Relaxed structures: F-43m ZnSe(100) on I-4 ZnIn2Se4(100)

4 cells of ZnSe(100) on 1 of ZnIn2Se4(100), with [010] along [010]; the film is strained by +2.3% and +1.1% in the plane and −1.8% along its normal. The learned potential PET-MAD placed the film on the substrate, for up to three pairs of terminations. DFT then relaxed up to 6 Å on each side of the interface, with the rest of the substrate held and the rest of the film rigid, and the same atoms of each slab alone.

The interface (16 In, 60 Se and 36 Zn atoms), relaxed in r2SCAN+rVV10:
112
Lattice="5.7044 0 0 0 11.5475 0 0 0 56" pbc="T T F"
Se 4.326 10.201 6.638
Se 1.536 7.035 6.686
In 0.022 8.534 8.002
Zn 2.514 6.176 8.596
In 3.219 11.057 8.686
Se 1.354 4.264 9.561
Se 4.468 1.53 9.683
Se 4.177 7.357 9.834
Se 1.326 9.952 9.932
Zn 0.011 0.024 11.219
In 2.836 2.9 11.202
In 5.69 5.774 11.206
Se 4.202 10.03 12.433
Se 1.624 7.292 12.554
Se 1.229 1.518 12.706
Se 4.354 4.256 12.828
In 2.852 0 14.056
Zn 2.852 5.774 14.056
In 0 8.661 14.056
Se 1.35 4.256 15.285
Se 4.476 1.518 15.406
Se 4.081 7.292 15.559
Se 1.502 10.03 15.68
Zn 0 0 16.908
In 2.852 2.887 16.908
In 0 5.774 16.908
Se 4.202 10.03 18.137
Se 1.624 7.292 18.259
Se 1.229 1.518 18.411
Se 4.354 4.256 18.532
In 2.852 0 19.761
Zn 2.852 5.774 19.761
In 0 8.661 19.761
Se 1.35 4.256 20.989
Se 4.476 1.518 21.111
Se 4.081 7.292 21.263
Se 1.502 10.03 21.384
Zn 0 0 22.613
In 2.852 2.887 22.613
In 0 5.774 22.613
Se 4.202 10.03 23.842
Se 1.624 7.292 23.963
Se 1.237 1.511 24.115
Se 4.354 4.257 24.233
Zn 2.87 5.783 25.448
In 0.004 8.675 25.462
In 2.845 11.532 25.462
Se 1.349 4.281 26.694
Se 4.496 1.487 26.814
Se 4.085 7.292 26.956
Se 1.492 10.039 27.091
In 2.842 2.85 28.239
In 0.09 5.889 28.303
Zn 5.603 11.453 28.354
Se 1.572 7.389 29.723
Se 4.214 10.023 29.653
Se 1.377 1.361 29.788
Se 4.28 4.351 29.855
Zn 5.695 8.732 31.05
Zn 2.97 11.447 31.105
Zn 0.039 2.854 31.207
Zn 2.762 5.894 31.182
Se 4.276 1.438 32.527
Se 1.438 4.342 32.533
Se 4.309 7.248 32.508
Se 1.444 10.113 32.51
Zn 2.872 2.893 33.913
Zn 5.701 5.805 33.902
Zn 2.866 8.676 33.887
Zn 0.031 11.543 33.893
Se 1.441 1.453 35.281
Se 4.295 4.342 35.28
Se 1.445 7.229 35.277
Se 4.296 10.114 35.279
Zn 2.871 0.013 36.658
Zn 0.019 2.9 36.658
Zn 2.871 5.787 36.658
Zn 0.019 8.674 36.658
Se 4.297 1.456 38.043
Se 1.445 4.343 38.043
Se 4.297 7.23 38.043
Se 1.445 10.117 38.043
Zn 0.019 0.013 39.428
Zn 2.871 2.9 39.428
Zn 0.019 5.787 39.428
Zn 2.871 8.674 39.428
Se 1.445 1.456 40.813
Se 4.297 4.343 40.813
Se 1.445 7.23 40.813
Se 4.297 10.117 40.813
Zn 2.871 0.013 42.199
Zn 0.019 2.9 42.199
Zn 2.871 5.787 42.199
Zn 0.019 8.674 42.199
Se 4.297 1.456 43.584
Se 1.445 4.343 43.584
Se 4.297 7.23 43.584
Se 1.445 10.117 43.584
Zn 2.855 2.916 44.962
Zn 0.031 5.768 44.961
Zn 2.855 8.69 44.962
Zn 0.031 11.541 44.961
Se 1.444 1.454 46.36
Se 4.297 4.341 46.372
Se 1.444 7.227 46.36
Se 4.297 10.115 46.372
Zn 5.364 2.534 47.649
Zn 5.364 8.308 47.649
Zn 3.23 0.369 47.651
Zn 3.23 6.142 47.651
Se 4.285 1.464 49.362
Se 4.285 7.238 49.362

The strained slab of F-43m ZnSe(100) alone (28 Se and 28 Zn atoms), relaxed in r2SCAN+rVV10:
56
Lattice="5.7044 0 0 0 11.5475 0 0 0 33.6" pbc="T T F"
Se 4.282 4.337 6.869
Se 4.278 10.103 6.867
Zn 5.363 3.272 8.582
Zn 3.228 5.432 8.582
Zn 5.363 9.041 8.581
Zn 3.232 11.204 8.581
Se 4.297 1.46 9.857
Se 1.443 4.344 9.871
Se 4.297 7.231 9.86
Se 1.443 10.12 9.87
Zn 0.034 0.036 11.268
Zn 2.849 2.876 11.268
Zn 0.034 5.808 11.27
Zn 2.848 8.651 11.268
Se 4.295 4.341 12.631
Se 4.296 10.116 12.631
Se 1.443 1.455 12.662
Se 1.443 7.229 12.662
Zn 2.871 0.013 14.028
Zn 0.019 2.9 14.028
Zn 2.871 5.787 14.028
Zn 0.019 8.674 14.028
Se 4.297 1.456 15.413
Se 1.445 4.343 15.413
Se 4.297 7.23 15.413
Se 1.445 10.117 15.413
Zn 0.019 0.013 16.798
Zn 2.871 2.9 16.798
Zn 0.019 5.787 16.798
Zn 2.871 8.674 16.798
Se 1.445 1.456 18.184
Se 4.297 4.343 18.184
Se 1.445 7.23 18.184
Se 4.297 10.117 18.184
Zn 2.871 0.013 19.569
Zn 0.019 2.9 19.569
Zn 2.871 5.787 19.569
Zn 0.019 8.674 19.569
Se 4.297 1.456 20.954
Se 1.445 4.343 20.954
Se 4.297 7.23 20.954
Se 1.445 10.117 20.954
Zn 2.855 2.916 22.332
Zn 0.031 5.768 22.331
Zn 2.855 8.69 22.332
Zn 0.031 11.541 22.331
Se 1.444 1.454 23.731
Se 4.297 4.341 23.742
Se 1.444 7.227 23.731
Se 4.297 10.115 23.742
Zn 3.23 0.369 25.021
Zn 5.364 2.534 25.019
Zn 3.23 6.142 25.021
Zn 5.364 8.308 25.019
Se 4.285 1.464 26.733
Se 4.285 7.238 26.733

The interface (16 In, 60 Se and 36 Zn atoms), relaxed in r2SCAN+rVV10:
112
Lattice="5.7044 0 0 0 11.5475 0 0 0 56" pbc="T T F"
Se 4.326 10.201 6.733
Se 1.536 7.035 6.782
In 0.022 8.534 8.098
Zn 2.514 6.176 8.691
In 3.219 11.057 8.781
Se 1.354 4.264 9.657
Se 4.468 1.53 9.779
Se 4.177 7.357 9.93
Se 1.326 9.952 10.028
Zn 0.011 0.024 11.315
In 2.836 2.9 11.298
In 5.69 5.774 11.301
Se 4.202 10.03 12.528
Se 1.624 7.292 12.65
Se 1.229 1.518 12.802
Se 4.354 4.256 12.923
In 2.852 0 14.152
Zn 2.852 5.774 14.152
In 0 8.661 14.152
Se 1.35 4.256 15.38
Se 4.476 1.518 15.502
Se 4.081 7.292 15.654
Se 1.502 10.03 15.775
Zn 0 0 17.004
In 2.852 2.887 17.004
In 0 5.774 17.004
Se 4.202 10.03 18.233
Se 1.624 7.292 18.354
Se 1.229 1.518 18.506
Se 4.354 4.256 18.628
In 2.852 0 19.856
Zn 2.852 5.774 19.856
In 0 8.661 19.856
Se 1.35 4.256 21.085
Se 4.476 1.518 21.206
Se 4.081 7.292 21.358
Se 1.502 10.03 21.48
Zn 0 0 22.708
In 2.852 2.887 22.708
In 0 5.774 22.708
Se 4.202 10.03 23.937
Se 1.624 7.292 24.058
Se 1.219 1.51 24.203
Se 4.355 4.274 24.33
Zn 2.864 5.82 25.564
In 0.001 8.658 25.566
In 2.831 11.519 25.555
Se 1.521 4.184 26.797
Se 4.346 1.604 26.863
Se 4.108 7.299 27.118
Se 1.468 10.033 27.221
Zn 0.233 0.389 28.121
In 5.432 5.32 28.161
In 2.821 2.769 28.708
Se 1.341 1.199 30.001
Se 4.124 4.461 30.12
Zn 0.003 2.794 31.56
Se 4.153 1.259 32.406
Se 1.531 4.367 32.396
Se 4.112 7.029 32.412
Zn 5.704 8.615 32.422
Se 1.6 10.189 32.408
Zn 0.019 0.01 33.811
Zn 2.856 2.816 33.793
Zn 5.686 5.657 33.812
Zn 2.845 8.612 33.879
Se 1.435 1.403 35.232
Se 4.273 4.249 35.222
Se 1.402 7.143 35.221
Se 4.311 10.056 35.223
Zn 0 2.827 36.605
Zn 2.861 5.703 36.599
Zn 0.002 8.598 36.615
Zn 2.85 11.493 36.599
Se 4.28 1.381 37.985
Se 1.428 4.268 37.985
Se 4.28 7.155 37.985
Se 1.428 10.042 37.985
Zn 2.854 2.825 39.37
Zn 0.002 5.712 39.37
Zn 2.854 8.599 39.37
Zn 0.002 11.486 39.37
Se 1.428 1.381 40.755
Se 4.28 4.268 40.755
Se 1.428 7.155 40.755
Se 4.28 10.042 40.755
Zn 0.002 2.825 42.141
Zn 2.854 5.712 42.141
Zn 0.002 8.599 42.141
Zn 2.854 11.486 42.141
Se 4.28 1.381 43.526
Se 1.428 4.268 43.526
Se 4.28 7.155 43.526
Se 1.428 10.042 43.526
Zn 2.854 2.825 44.911
Zn 0.002 5.712 44.911
Zn 2.854 8.599 44.911
Zn 0.002 11.486 44.911
Se 1.417 1.378 46.298
Se 4.285 4.278 46.296
Se 1.417 7.151 46.298
Se 4.285 10.052 46.296
Zn 5.702 2.827 47.7
Zn 2.849 5.712 47.696
Zn 5.702 8.601 47.7
Zn 2.849 11.486 47.696
Se 4.125 1.53 49.132
Se 1.581 4.116 49.134
Se 4.125 7.304 49.132
Se 1.581 9.889 49.134
Zn 5.698 5.702 49.234
Zn 5.698 11.476 49.234

The strained slab of F-43m ZnSe(100) alone (28 Se and 28 Zn atoms), relaxed in r2SCAN+rVV10:
56
Lattice="5.7044 0 0 0 11.5475 0 0 0 30.24" pbc="T T F"
Zn 5.699 2.825 6.644
Zn 5.699 8.599 6.645
Se 4.119 1.23 6.746
Se 1.575 4.419 6.746
Se 4.118 7.005 6.747
Se 1.574 10.191 6.747
Zn 2.843 2.822 8.182
Zn 5.697 5.71 8.179
Zn 2.843 8.596 8.184
Zn 5.698 11.485 8.178
Se 1.41 1.388 9.586
Se 4.283 4.254 9.585
Se 1.409 7.16 9.585
Se 4.286 10.03 9.584
Zn 5.702 2.824 10.977
Zn 2.85 5.71 10.958
Zn 5.702 8.598 10.976
Zn 2.851 11.484 10.958
Se 4.277 1.379 12.348
Se 1.424 4.266 12.348
Se 4.277 7.153 12.348
Se 1.424 10.04 12.348
Zn 2.85 2.823 13.733
Zn 5.703 5.709 13.733
Zn 2.85 8.596 13.733
Zn 5.703 11.483 13.733
Se 1.424 1.379 15.118
Se 4.277 4.266 15.118
Se 1.424 7.153 15.118
Se 4.277 10.04 15.118
Zn 5.703 2.823 16.503
Zn 2.85 5.709 16.503
Zn 5.703 8.596 16.503
Zn 2.85 11.483 16.503
Se 4.277 1.379 17.888
Se 1.424 4.266 17.888
Se 4.277 7.153 17.888
Se 1.424 10.04 17.888
Zn 2.85 2.823 19.274
Zn 5.703 5.709 19.274
Zn 2.85 8.596 19.274
Zn 5.703 11.483 19.274
Se 1.413 1.375 20.661
Se 4.282 4.275 20.659
Se 1.413 7.149 20.661
Se 4.282 10.049 20.659
Zn 5.698 2.825 22.063
Zn 2.845 5.71 22.058
Zn 5.698 8.599 22.063
Zn 2.845 11.483 22.058
Se 4.121 1.527 23.495
Se 1.577 4.113 23.497
Se 4.121 7.301 23.495
Se 1.577 9.887 23.497
Zn 5.694 5.7 23.596
Zn 5.694 11.473 23.596
